Relaxed structures: Ge/Hg0.125Zn0.875S0.0625Se0.9375 on Ge(110)

Each layer is strained to the substrate's lattice, and an alloy is one quasirandom cell.

Bulk Hg0.125Zn0.875S0.0625Se0.9375, strained in its (110) plane (2 Hg, 1 S, 15 Se and 14 Zn atoms), relaxed in r2SCAN+rVV10:
32
Lattice="7.9903 0 0 0 11.3 0 0 0 8.1013" pbc="T T T"
Zn 4.02 0.046 1.031
Se 2.106 4.094 1.03
Se 5.896 4.071 1.025
Se 6 9.906 1.018
Zn 7.961 0.097 1.085
Zn 4.017 5.604 1.058
Hg 7.989 5.647 1.051
Se 1.985 10.016 1.142
S 7.977 1.426 3.039
Zn 6.05 2.745 3.05
Se 3.997 7.052 3.041
Zn 2.027 8.506 3.048
Zn 5.962 8.526 3.049
Se 4.01 1.415 3.051
Zn 1.944 2.741 3.061
Se 7.988 7.172 3.171
Se 1.991 10.038 4.93
Zn 4.018 0.044 5.049
Zn 7.958 0.097 4.989
Se 1.987 4.204 5.045
Se 5.999 4.174 5.03
Zn 4.011 5.602 5.033
Zn 7.972 5.603 5.038
Se 5.987 9.929 5.059
Se 7.876 7.061 6.961
Se 3.989 1.381 7.077
Se 7.986 1.399 7.085
Zn 2.001 2.804 7.063
Zn 5.979 2.792 7.055
Se 4.116 6.931 7.098
Hg 2.041 8.543 7.079
Zn 5.966 8.533 7.079

A superlattice of the two layers (64 Ge, 4 Hg, 2 S, 30 Se and 28 Zn atoms), relaxed in r2SCAN:
128
Lattice="7.9903 0 0 0 11.3 0 0 0 32.1831" pbc="T T T"
Ge 1.992 4.288 0.91
Ge 5.99 4.257 0.947
Ge 5.984 9.916 0.895
Ge 4.006 5.668 1.05
Ge 4.047 0.096 1.097
Ge 7.929 0.09 1.078
Ge 7.973 5.665 1.082
Ge 1.995 10.103 1.131
Ge 4.005 1.615 3.014
Ge 7.97 1.614 3.002
Ge 1.994 3.008 2.988
Ge 5.985 3.027 3.041
Ge 3.997 7.235 2.954
Ge 7.975 7.237 2.967
Ge 5.987 8.661 2.99
Ge 1.991 8.635 3.059
Ge 3.987 0.155 4.983
Ge 7.985 0.157 4.983
Ge 1.99 4.399 4.998
Ge 5.985 4.423 5.03
Ge 3.982 5.822 4.972
Ge 7.988 5.822 4.972
Ge 1.991 10.043 5.044
Ge 5.985 10.047 5.002
Ge 3.988 1.575 6.977
Ge 7.983 1.576 6.985
Ge 1.991 2.989 7
Ge 5.985 2.989 7.01
Ge 3.985 7.228 6.983
Ge 7.986 7.235 6.967
Ge 1.991 8.642 7.035
Ge 5.985 8.641 7.002
Ge 7.983 5.813 8.947
Ge 3.99 0.169 8.978
Ge 7.982 0.17 8.994
Ge 1.988 4.402 9
Ge 5.99 4.401 9.007
Ge 3.99 5.81 8.981
Ge 1.991 10.058 9.021
Ge 5.986 10.053 9.004
Ge 7.985 7.214 10.938
Ge 3.991 1.602 10.956
Ge 7.984 1.575 11.001
Ge 1.987 2.999 11.011
Ge 5.993 2.998 11.013
Ge 3.99 7.219 10.982
Ge 1.99 8.629 11.005
Ge 5.99 8.63 11.001
Ge 3.993 0.206 12.941
Ge 7.986 5.806 12.924
Ge 7.987 0.179 13.011
Ge 2.004 4.409 13.027
Ge 5.979 4.409 13.025
Ge 3.993 5.837 12.998
Ge 2.013 10.092 12.971
Ge 5.973 10.089 12.978
Ge 0 7.281 14.844
Ge 2.01 2.836 14.925
Ge 5.979 2.838 14.92
Ge 2.051 8.574 14.883
Ge 5.937 8.57 14.899
Ge 3.995 1.426 15.041
Ge 7.988 1.459 15.093
Ge 3.991 7.095 15.095
Hg 0.01 5.777 16.792
Zn 4 11.268 16.949
Zn 7.989 0.036 17.033
Zn 3.996 5.583 16.98
Se 1.985 9.8 17.032
Se 2.067 4.034 17.075
Se 5.931 4.046 17.059
Se 6.007 9.796 17.063
Se 4.01 1.239 19.044
Zn 6.054 2.566 19.02
Zn 2.015 8.294 19.003
S 7.988 1.255 19.062
Zn 1.951 2.564 19.053
Se 4 6.88 19.079
Zn 5.981 8.31 19.063
Se 0.001 6.961 19.189
Se 1.996 9.877 20.85
Se 1.995 4.031 21.029
Se 5.998 3.994 21.005
Se 5.993 9.761 21.041
Zn 4.025 11.173 21.046
Zn 7.962 11.222 20.996
Zn 4.015 5.428 21.05
Zn 7.973 5.418 21.056
Zn 2.012 2.627 23.033
Zn 5.981 2.62 23.027
Se 7.883 6.883 22.974
Hg 2.041 8.382 23.001
Se 0.003 1.233 23.073
Se 3.996 1.202 23.075
Se 4.118 6.771 23.088
Zn 5.975 8.357 23.053
Se 2.109 3.932 25.088
Se 5.907 3.911 25.09
Zn 4.022 5.435 25.135
Se 6.01 9.734 25.086
Zn 4.024 11.162 25.129
Hg 0.008 5.497 25.185
Se 1.988 9.832 25.192
Zn 7.97 11.218 25.156
Se 4.026 1.239 27.144
S 0.001 1.255 27.1
Zn 1.962 2.561 27.097
Zn 6.066 2.571 27.099
Se 4 6.893 27.104
Zn 2.03 8.344 27.113
Zn 5.966 8.357 27.107
Se 0.002 7.013 27.312
Se 1.995 9.843 29.006
Zn 7.978 11.203 29.03
Se 1.993 4.03 29.058
Se 6.008 4.007 29.065
Zn 4.014 5.41 29.063
Se 6.002 9.759 29.109
Zn 4.014 11.152 29.137
Zn 7.981 5.419 29.161
Se -0.001 1.32 31.098
Se 3.991 1.331 31.136
Se 4.077 6.858 31.067
Se 7.917 6.874 31.131
Zn 1.988 2.817 31.199
Zn 5.996 2.811 31.215
Zn 5.994 8.423 31.185
Hg 2.014 8.59 31.37
